Relaxed surfaces of Ir6Sn5B2 (P-62m)

Miller indices refer to the conventional cell with roughly a = 6.6 Å, c = 5.6 Å. A slab's termination, or an adsorbate's site, needn't be the most stable one. Unless it was free, the lattice is the bulk crystal's, which may come from another functional.

A (10-10) slab (4 B, 12 Ir and 10 Sn atoms), relaxed in RPBE:
26
Lattice="5.6675 0 0 0 6.7487 0 0 0 24.8933" pbc="T T F"
Sn 2.834 2.344 6.889
Sn 0 6.607 7.783
Ir 1.354 4.25 8.188
Ir 4.313 4.25 8.188
Sn 2.834 6.112 9.376
Ir 1.387 1.652 9.507
Ir 4.281 1.652 9.507
B 2.834 3.338 9.495
B 0 3.353 9.549
Ir 1.399 4.19 11.051
Ir 4.268 4.19 11.051
Sn 0 6.723 11.497
Sn 2.834 1.955 11.853
Sn 2.834 5.329 13.04
Sn 0 3.349 13.397
Ir 1.399 0.815 13.842
Ir 4.268 0.815 13.842
B 0 6.727 15.344
Ir 1.387 5.026 15.386
Ir 4.281 5.026 15.386
B 2.834 6.713 15.399
Sn 2.834 2.738 15.517
Ir 1.354 0.875 16.706
Ir 4.313 0.875 16.706
Sn 0 3.232 17.111
Sn 2.834 5.718 18.005

A (10-10) slab with H added as an adsorbate (8 B, 1 H, 24 Ir and 20 Sn atoms), relaxed in RPBE with the first 26 atoms held:
53
Lattice="5.6675 6.7487 0 -5.6675 6.7487 0 0 0 24.8933" pbc="T T F"
Sn -2.834 9.092 5.639
Sn 2.834 9.092 5.639
Sn 0 6.607 6.533
Sn 0 13.355 6.533
Ir -1.354 4.25 6.938
Ir 1.354 4.25 6.938
Ir -1.354 10.998 6.938
Ir 1.354 10.998 6.938
Sn -2.834 6.112 8.126
Sn 2.834 6.112 8.126
B -2.834 10.087 8.245
B 2.834 10.087 8.245
Ir -1.387 1.652 8.257
Ir 1.387 1.652 8.257
B 0 3.353 8.299
Ir -1.387 8.4 8.257
Ir 1.387 8.4 8.257
B 0 10.102 8.299
Ir -1.399 4.19 9.801
Ir 1.399 4.19 9.801
Ir -1.399 10.938 9.801
Ir 1.399 10.938 9.801
Sn 0 6.723 10.247
Sn 0 13.472 10.247
Sn -2.834 8.704 10.603
Sn 2.834 8.704 10.603
Sn -2.84 5.336 11.78
Sn 2.837 5.328 11.795
Sn 0.002 10.103 12.145
Sn 0.003 3.347 12.151
Ir -4.242 7.57 12.645
Ir -1.372 7.562 12.567
Ir 1.423 7.571 12.6
Ir 4.293 7.561 12.589
Ir -1.37 5.02 14.081
B -5.662 6.742 14.109
B -2.807 6.715 14.146
B 0.014 6.731 14.077
Ir -1.373 11.777 14.136
Ir 1.4 11.782 14.145
Ir 1.399 5.032 14.16
B 2.852 6.719 14.156
Sn -2.837 9.479 14.266
Sn 2.832 9.485 14.254
Ir -1.34 7.609 15.447
Ir -4.286 7.617 15.517
Ir 1.356 7.626 15.458
Ir 4.316 7.635 15.471
Sn -0.041 3.259 15.862
Sn 0.011 9.985 15.852
Sn -2.79 5.639 16.733
Sn 2.833 5.722 16.753
H -4.322 7.766 17.133

A (10-10) slab with H added as an adsorbate (8 B, 1 H, 24 Ir and 20 Sn atoms), relaxed in RPBE with the first 26 atoms held:
53
Lattice="5.6675 6.7487 0 -5.6675 6.7487 0 0 0 24.8933" pbc="T T F"
Sn -2.834 9.092 5.639
Sn 2.834 9.092 5.639
Sn 0 6.607 6.533
Sn 0 13.355 6.533
Ir -1.354 4.25 6.938
Ir 1.354 4.25 6.938
Ir -1.354 10.998 6.938
Ir 1.354 10.998 6.938
Sn -2.834 6.112 8.126
Sn 2.834 6.112 8.126
B -2.834 10.087 8.245
B 2.834 10.087 8.245
Ir -1.387 1.652 8.257
Ir 1.387 1.652 8.257
B 0 3.353 8.299
Ir -1.387 8.4 8.257
Ir 1.387 8.4 8.257
B 0 10.102 8.299
Ir -1.399 4.19 9.801
Ir 1.399 4.19 9.801
Ir -1.399 10.938 9.801
Ir 1.399 10.938 9.801
Sn 0 6.723 10.247
Sn 0 13.472 10.247
Sn -2.834 8.704 10.603
Sn 2.834 8.704 10.603
Sn -2.841 5.333 11.785
Sn 2.841 5.333 11.785
Sn 0 3.357 12.141
Sn 0 10.094 12.145
Ir -4.274 7.572 12.623
Ir -1.398 7.556 12.578
Ir 1.398 7.556 12.578
Ir 4.274 7.572 12.623
Ir -1.39 5.025 14.125
Ir 1.39 5.025 14.125
B 0 6.723 14.073
Ir -1.385 11.764 14.133
Ir 1.385 11.764 14.133
B 0 13.475 14.095
B -2.848 6.71 14.154
B 2.848 6.71 14.154
Sn -2.84 9.467 14.258
Sn 2.84 9.467 14.258
Ir -4.31 7.578 15.537
Ir -1.357 7.609 15.451
Ir 1.357 7.609 15.451
Ir 4.31 7.578 15.537
Sn 0 3.246 15.788
Sn 0 9.965 15.873
H 0 0.316 16.608
Sn -2.766 5.681 16.785
Sn 2.766 5.681 16.785

A (10-10) slab with O added as an adsorbate (8 B, 24 Ir, 1 O and 20 Sn atoms), relaxed in RPBE with the first 26 atoms held:
53
Lattice="5.6675 6.7487 0 -5.6675 6.7487 0 0 0 24.8933" pbc="T T F"
Sn -2.834 9.092 5.639
Sn 2.834 9.092 5.639
Sn 0 6.607 6.533
Sn 0 13.355 6.533
Ir -1.354 4.25 6.938
Ir 1.354 4.25 6.938
Ir -1.354 10.998 6.938
Ir 1.354 10.998 6.938
Sn -2.834 6.112 8.126
Sn 2.834 6.112 8.126
B -2.834 10.087 8.245
B 2.834 10.087 8.245
Ir -1.387 1.652 8.257
Ir 1.387 1.652 8.257
B 0 3.353 8.299
Ir -1.387 8.4 8.257
Ir 1.387 8.4 8.257
B 0 10.102 8.299
Ir -1.399 4.19 9.801
Ir 1.399 4.19 9.801
Ir -1.399 10.938 9.801
Ir 1.399 10.938 9.801
Sn 0 6.723 10.247
Sn 0 13.472 10.247
Sn -2.834 8.704 10.603
Sn 2.834 8.704 10.603
Sn -2.831 5.331 11.77
Sn 2.831 5.331 11.77
Sn 0 3.347 12.193
Sn 0 10.103 12.162
Ir -4.254 7.566 12.603
Ir -1.393 7.569 12.592
Ir 1.393 7.569 12.592
Ir 4.254 7.566 12.603
B 0 13.416 14.012
Ir -1.392 5.021 14.13
Ir 1.392 5.021 14.13
B -2.8 6.705 14.142
B 0 6.739 14.096
B 2.8 6.705 14.142
Ir -1.404 11.765 14.104
Ir 1.404 11.765 14.104
Sn -2.893 9.475 14.309
Sn 2.893 9.475 14.309
Ir -4.384 7.559 15.466
Ir -1.361 7.611 15.467
Ir 1.361 7.611 15.467
Ir 4.384 7.559 15.466
Sn 0 9.981 15.825
Sn 0 4.063 16.4
O 0 1.833 16.718
Sn -2.88 5.708 16.742
Sn 2.88 5.708 16.742

A (10-10) slab with O added as an adsorbate (8 B, 24 Ir, 1 O and 20 Sn atoms), relaxed in RPBE with the first 26 atoms held:
53
Lattice="5.6675 6.7487 0 -5.6675 6.7487 0 0 0 24.8933" pbc="T T F"
Sn -2.834 9.092 5.639
Sn 2.834 9.092 5.639
Sn 0 6.607 6.533
Sn 0 13.355 6.533
Ir -1.354 4.25 6.938
Ir 1.354 4.25 6.938
Ir -1.354 10.998 6.938
Ir 1.354 10.998 6.938
Sn -2.834 6.112 8.126
Sn 2.834 6.112 8.126
B -2.834 10.087 8.245
B 2.834 10.087 8.245
Ir -1.387 1.652 8.257
Ir 1.387 1.652 8.257
B 0 3.353 8.299
Ir -1.387 8.4 8.257
Ir 1.387 8.4 8.257
B 0 10.102 8.299
Ir -1.399 4.19 9.801
Ir 1.399 4.19 9.801
Ir -1.399 10.938 9.801
Ir 1.399 10.938 9.801
Sn 0 6.723 10.247
Sn 0 13.472 10.247
Sn -2.834 8.704 10.603
Sn 2.834 8.704 10.603
Sn -2.847 5.347 11.763
Sn 2.827 5.321 11.793
Sn 0.003 3.347 12.151
Sn 0.011 10.1 12.154
Ir 4.288 7.549 12.584
Ir -4.252 7.59 12.63
Ir -1.381 7.567 12.564
Ir 1.423 7.558 12.6
Ir -1.376 5.013 14.045
B -5.642 6.727 14.107
B -2.818 6.704 14.139
B 0.014 6.719 14.069
B 2.843 6.705 14.149
Ir -1.379 11.768 14.115
Ir 1.4 11.768 14.118
Ir 1.39 5.021 14.201
Sn -2.878 9.492 14.299
Sn 2.846 9.482 14.253
Ir -1.337 7.635 15.415
Ir 1.363 7.636 15.448
Ir -4.272 7.576 15.503
Ir 4.346 7.615 15.455
Sn 0.012 9.998 15.856
Sn -0.127 3.296 15.975
Sn 2.843 5.739 16.723
Sn -2.59 5.695 16.813
O -1.174 4.329 17.417

A (10-10) slab (8 B, 24 Ir and 20 Sn atoms), relaxed in RPBE with the first 26 atoms held:
52
Lattice="5.6675 6.7487 0 -5.6675 6.7487 0 0 0 24.8933" pbc="T T F"
Sn -2.834 9.092 5.639
Sn 2.834 9.092 5.639
Sn 0 6.607 6.533
Sn 0 13.355 6.533
Ir -1.354 4.25 6.938
Ir 1.354 4.25 6.938
Ir -1.354 10.998 6.938
Ir 1.354 10.998 6.938
Sn -2.834 6.112 8.126
Sn 2.834 6.112 8.126
B -2.834 10.087 8.245
B 2.834 10.087 8.245
Ir -1.387 1.652 8.257
Ir 1.387 1.652 8.257
B 0 3.353 8.299
Ir -1.387 8.4 8.257
Ir 1.387 8.4 8.257
B 0 10.102 8.299
Ir -1.399 4.19 9.801
Ir 1.399 4.19 9.801
Ir -1.399 10.938 9.801
Ir 1.399 10.938 9.801
Sn 0 6.723 10.247
Sn 0 13.472 10.247
Sn -2.834 8.704 10.603
Sn 2.834 8.704 10.603
Sn -2.834 5.328 11.789
Sn 2.834 5.328 11.789
Sn 0 3.352 12.146
Sn 0 10.101 12.146
Ir -4.268 7.564 12.59
Ir -1.399 7.565 12.59
Ir 1.399 7.565 12.59
Ir 4.268 7.564 12.59
Ir -1.387 5.024 14.134
Ir 1.387 5.024 14.134
B -2.834 6.714 14.145
B 0 6.723 14.089
B 2.834 6.714 14.145
Ir -1.387 11.773 14.135
Ir 1.387 11.773 14.135
B 0 13.47 14.09
Sn -2.833 9.483 14.27
Sn 2.833 9.483 14.27
Ir -4.315 7.62 15.455
Ir -1.352 7.62 15.455
Ir 1.352 7.62 15.455
Ir 4.315 7.62 15.455
Sn 0 3.23 15.858
Sn 0 9.979 15.861
Sn -2.833 5.714 16.753
Sn 2.833 5.714 16.753
